Relaxed crystal structures

La7Se8 (Fm-3m), relaxed in r2SCAN:
{"group": "Fm-3m", "cell": {"a": 12.19}, "sites": [["La", "4a", 0, 0, 0], ["La", "24d", 0, 0.25, 0.25], ["Se", "8c", 0.25, 0.25, 0.25], ["Se", "24e", 0.2497, 0, 0]]}

La8Se7 (Fm-3m), relaxed in r2SCAN:
{"group": "Fm-3m", "cell": {"a": 12.171}, "sites": [["Se", "4a", 0, 0, 0], ["Se", "24d", 0, 0.25, 0.25], ["La", "8c", 0.25, 0.25, 0.25], ["La", "24e", 0.2474, 0, 0]]}

La7Sb3As6 (Fm-3m), relaxed in r2SCAN:
{"group": "Fm-3m", "cell": {"a": 12.546}, "sites": [["La", "4a", 0, 0, 0], ["La", "24d", 0, 0.25, 0.25], ["Sb", "4b", 0.5, 0.5, 0.5], ["Sb", "8c", 0.25, 0.25, 0.25], ["As", "24e", 0.2512, 0, 0]]}

LaTa3 (Fm-3m), relaxed in r2SCAN:
{"group": "Fm-3m", "cell": {"a": 6.913}, "sites": [["La", "4a", 0, 0, 0], ["Ta", "4b", 0.5, 0.5, 0.5], ["Ta", "8c", 0.25, 0.25, 0.25]]}

La7As2Se6 (Fm-3m), relaxed in r2SCAN:
{"group": "Fm-3m", "cell": {"a": 12.254}, "sites": [["La", "4a", 0, 0, 0], ["La", "24d", 0, 0.25, 0.25], ["As", "8c", 0.25, 0.25, 0.25], ["Se", "24e", 0.2475, 0, 0]]}
